Relaxed crystal structures

Sr4TeSe3 (R3m), relaxed in r2SCAN+rVV10:
{"group": "R3m", "cell": {"a": 4.948, "c": 48.944}, "sites": [["Sr", "3a", 0, 0, 0], ["Sr", "3a", 0, 0, 0.2409], ["Sr", "3a", 0, 0, 0.4938], ["Sr", "3a", 0, 0, 0.7471], ["Te", "3a", 0, 0, 0.3063], ["Se", "3a", 0, 0, 0.0612], ["Se", "3a", 0, 0, 0.5548], ["Se", "3a", 0, 0, 0.808]]}

Ca4TeSe3 (R3m), relaxed in r2SCAN:
{"group": "R3m", "cell": {"a": 4.713, "c": 46.547}, "sites": [["Ca", "3a", 0, 0, 0], ["Ca", "3a", 0, 0, 0.2404], ["Ca", "3a", 0, 0, 0.4936], ["Ca", "3a", 0, 0, 0.747], ["Te", "3a", 0, 0, 0.3061], ["Se", "3a", 0, 0, 0.0612], ["Se", "3a", 0, 0, 0.5545], ["Se", "3a", 0, 0, 0.8079]]}
